Relaxed structures: P4/nmm NdOCl(001) on P42/nmc ZrO2(001)

4 cells of NdOCl(001) on 5 of ZrO2(001), with [010] along [120]; the film is strained by −0.3% and −0.3% in the plane and +0.5% along its normal. The learned potential PET-MAD placed the film on the substrate, for up to three pairs of terminations. DFT then relaxed up to 6 Å on each side of the interface, with the rest of the substrate held and the rest of the film rigid, and the same atoms of each slab alone.

The interface (24 Cl, 24 Nd, 94 O and 35 Zr atoms), relaxed in r2SCAN+rVV10:
177
Lattice="3.5958 7.1917 0 -7.1917 3.5958 0 0 0 53.76" pbc="T T F"
O -5.412 3.603 7.333
O -1.817 3.603 7.333
O 1.779 3.603 7.333
O -1.817 7.199 7.333
O 1.779 7.199 7.333
Zr -1.815 1.804 8.28
Zr -5.41 5.4 8.28
Zr -1.815 5.4 8.28
Zr 1.781 5.4 8.28
Zr -1.815 8.995 8.28
O -3.612 1.808 9.218
O -0.016 1.808 9.218
O -3.612 5.404 9.218
O -0.016 5.404 9.218
O -3.612 9 9.218
O -5.41 3.605 9.95
O -1.815 3.605 9.95
O 1.781 3.605 9.95
O -1.815 7.201 9.95
O 1.781 7.201 9.95
Zr -3.615 3.597 10.92
Zr -0.019 3.597 10.92
Zr -3.615 7.193 10.92
Zr -0.019 7.193 10.92
Zr 3.577 7.193 10.92
O -0.006 1.799 11.925
O -3.602 5.395 11.925
O -0.006 5.395 11.925
O -3.602 8.991 11.925
O -0.006 8.991 11.925
O -5.395 3.596 12.53
O -1.799 3.596 12.53
O 1.796 3.596 12.53
O -1.8 7.192 12.53
O 1.796 7.192 12.53
Zr -1.798 1.798 13.54
Zr -5.394 5.394 13.54
Zr -1.798 5.394 13.54
Zr 1.798 5.394 13.54
Zr -1.798 8.99 13.54
O -3.596 1.798 14.581
O 0 1.798 14.581
O -3.596 5.394 14.581
O 0 5.394 14.581
O -3.596 8.99 14.581
O -5.394 3.596 15.099
O -1.798 3.596 15.099
O 1.798 3.596 15.099
O -1.798 7.192 15.099
O 1.798 7.192 15.099
Zr 0 0 16.14
Zr -3.596 3.596 16.14
Zr 0 3.596 16.14
Zr -3.596 7.192 16.14
Zr 0 7.192 16.14
O -3.596 1.798 17.181
O 0 1.798 17.181
O -3.596 5.394 17.181
O 0 5.394 17.181
O -3.596 8.99 17.181
O -5.394 3.596 17.7
O -1.798 3.596 17.7
O 1.798 3.596 17.7
O -1.798 7.192 17.7
O 1.798 7.192 17.7
Zr -1.798 1.798 18.741
Zr -5.394 5.394 18.741
Zr -1.798 5.394 18.741
Zr 1.798 5.394 18.741
Zr -1.798 8.99 18.741
O -3.598 1.799 19.75
O -0.001 1.794 19.75
O -3.597 5.389 19.756
O -0.002 5.391 19.768
O -3.599 8.991 19.754
O -5.395 3.596 20.35
O -1.8 3.6 20.353
O 1.797 3.598 20.356
O -1.799 7.188 20.352
O 1.796 7.186 20.353
Zr -3.597 3.611 21.354
Zr -0.001 3.62 21.361
Zr -3.593 7.196 21.352
Zr 0.001 7.174 21.361
Zr -3.594 10.779 21.352
O -0.046 1.805 22.318
O -3.646 5.409 22.331
O -3.584 8.981 22.324
O -0.012 8.987 22.316
O -0.027 5.396 22.359
O -5.434 3.601 23.056
O -1.848 3.636 23.058
O 1.713 3.624 23.076
O -1.802 7.174 23.072
O 1.756 7.156 23.059
Zr -1.861 1.801 23.936
Zr -5.5 5.408 23.981
Zr -1.889 5.402 24.044
Zr -1.827 8.982 23.982
Zr 1.733 5.396 24.054
O -0.111 1.692 24.908
O -3.602 1.9 24.91
O -3.721 5.506 24.912
O -3.603 8.895 24.904
O -0.075 5.392 25.006
Cl 2.385 6.482 27.336
Cl 1.037 2.785 27.372
Cl -2.61 4.293 27.356
Cl -1.255 7.995 27.354
Nd -0.108 5.386 28.733
Nd -1.908 1.791 28.771
Nd -5.502 3.589 28.773
Nd -3.703 7.184 28.767
O -0.098 0.899 29.939
O -3.716 2.68 29.941
O -2.823 9 29.947
O -0.985 3.579 29.96
O 1.695 4.505 29.958
O -4.586 5.369 29.95
O -1.91 6.27 29.957
O 0.767 7.194 29.958
Nd 0.805 2.696 31.139
Nd -2.792 4.476 31.142
Nd 2.574 6.297 31.142
Nd -1.023 8.076 31.14
Cl -1.907 1.79 32.473
Cl -5.503 3.588 32.473
Cl -0.11 5.386 32.473
Cl -3.705 7.184 32.473
Cl 0.791 2.688 34.21
Cl -2.805 4.486 34.21
Cl 2.588 6.284 34.21
Cl -1.007 8.082 34.21
Nd -1.908 1.79 35.548
Nd -5.503 3.587 35.548
Nd -0.11 5.385 35.548
Nd -3.706 7.183 35.548
O -0.109 0.891 36.743
O -3.705 2.689 36.743
O -1.011 3.588 36.74
O 1.689 4.487 36.743
O -4.607 5.386 36.74
O -1.907 6.285 36.743
O 0.787 7.184 36.74
O -2.809 8.982 36.74
Nd 0.788 2.69 37.933
Nd -2.808 4.488 37.933
Nd 2.586 6.286 37.933
Nd -1.01 8.084 37.933
Cl -1.907 1.79 39.271
Cl -5.503 3.588 39.271
Cl -0.11 5.386 39.271
Cl -3.705 7.184 39.271
Cl 0.791 2.688 41.008
Cl -2.805 4.486 41.008
Cl 2.588 6.284 41.008
Cl -1.007 8.082 41.008
Nd -1.909 1.791 42.402
Nd -5.505 3.589 42.402
Nd -0.111 5.387 42.402
Nd -3.707 7.185 42.402
O -0.105 0.89 43.647
O -3.701 2.688 43.647
O -1.007 3.589 43.645
O 1.693 4.486 43.647
O -4.602 5.387 43.645
O -1.903 6.284 43.647
O 0.791 7.184 43.645
O -2.804 8.982 43.645
Nd 0.79 2.687 44.894
Nd -2.805 4.485 44.894
Nd 2.588 6.283 44.894
Nd -1.007 8.081 44.894
Cl -1.905 1.789 46.338
Cl -5.501 3.587 46.338
Cl -0.108 5.385 46.338
Cl -3.703 7.183 46.338

The strained slab of P4/nmm NdOCl(001) alone (24 Cl, 24 Nd and 24 O atoms), relaxed in r2SCAN+rVV10:
72
Lattice="3.5958 7.1917 0 -7.1917 3.5958 0 0 0 33.6" pbc="T T F"
Cl 0.779 2.686 7.388
Cl -2.817 4.484 7.388
Cl 2.577 6.282 7.388
Cl -1.018 8.08 7.388
Nd -1.919 1.787 8.81
Nd -5.515 3.585 8.81
Nd -0.121 5.383 8.81
Nd -3.717 7.181 8.81
O -0.12 0.888 10
O -3.716 2.686 10
O -1.02 3.585 10
O 1.677 4.484 10
O -4.615 5.383 10
O -1.918 6.282 10
O 0.778 7.181 10
O -2.817 8.979 10
Nd 0.778 2.686 11.191
Nd -2.817 4.484 11.191
Nd 2.576 6.282 11.191
Nd -1.019 8.08 11.191
Cl -1.918 1.787 12.532
Cl -5.514 3.585 12.532
Cl -0.12 5.383 12.532
Cl -3.716 7.18 12.532
Cl 0.78 2.684 14.269
Cl -2.816 4.482 14.269
Cl 2.578 6.28 14.269
Cl -1.018 8.078 14.269
Nd -1.918 1.786 15.607
Nd -5.514 3.584 15.607
Nd -0.12 5.382 15.607
Nd -3.716 7.18 15.607
O -0.12 0.887 16.801
O -3.716 2.685 16.801
O -1.022 3.585 16.799
O 1.678 4.483 16.801
O -4.617 5.383 16.799
O -1.918 6.281 16.801
O 0.776 7.181 16.799
O -2.82 8.979 16.799
Nd 0.777 2.687 17.992
Nd -2.819 4.484 17.992
Nd 2.575 6.282 17.992
Nd -1.021 8.08 17.992
Cl -1.918 1.787 19.33
Cl -5.514 3.585 19.33
Cl -0.12 5.383 19.33
Cl -3.716 7.18 19.33
Cl 0.78 2.684 21.067
Cl -2.816 4.482 21.067
Cl 2.578 6.28 21.067
Cl -1.018 8.078 21.067
Nd -1.92 1.788 22.461
Nd -5.516 3.585 22.461
Nd -0.122 5.383 22.461
Nd -3.718 7.181 22.461
O -0.115 0.887 23.706
O -3.711 2.685 23.706
O -1.017 3.585 23.704
O 1.682 4.483 23.706
O -4.613 5.383 23.704
O -1.913 6.281 23.706
O 0.781 7.181 23.704
O -2.815 8.979 23.704
Nd 0.78 2.683 24.953
Nd -2.816 4.481 24.953
Nd 2.578 6.279 24.953
Nd -1.018 8.077 24.953
Cl -1.916 1.785 26.397
Cl -5.512 3.583 26.397
Cl -0.118 5.381 26.397
Cl -3.714 7.179 26.397
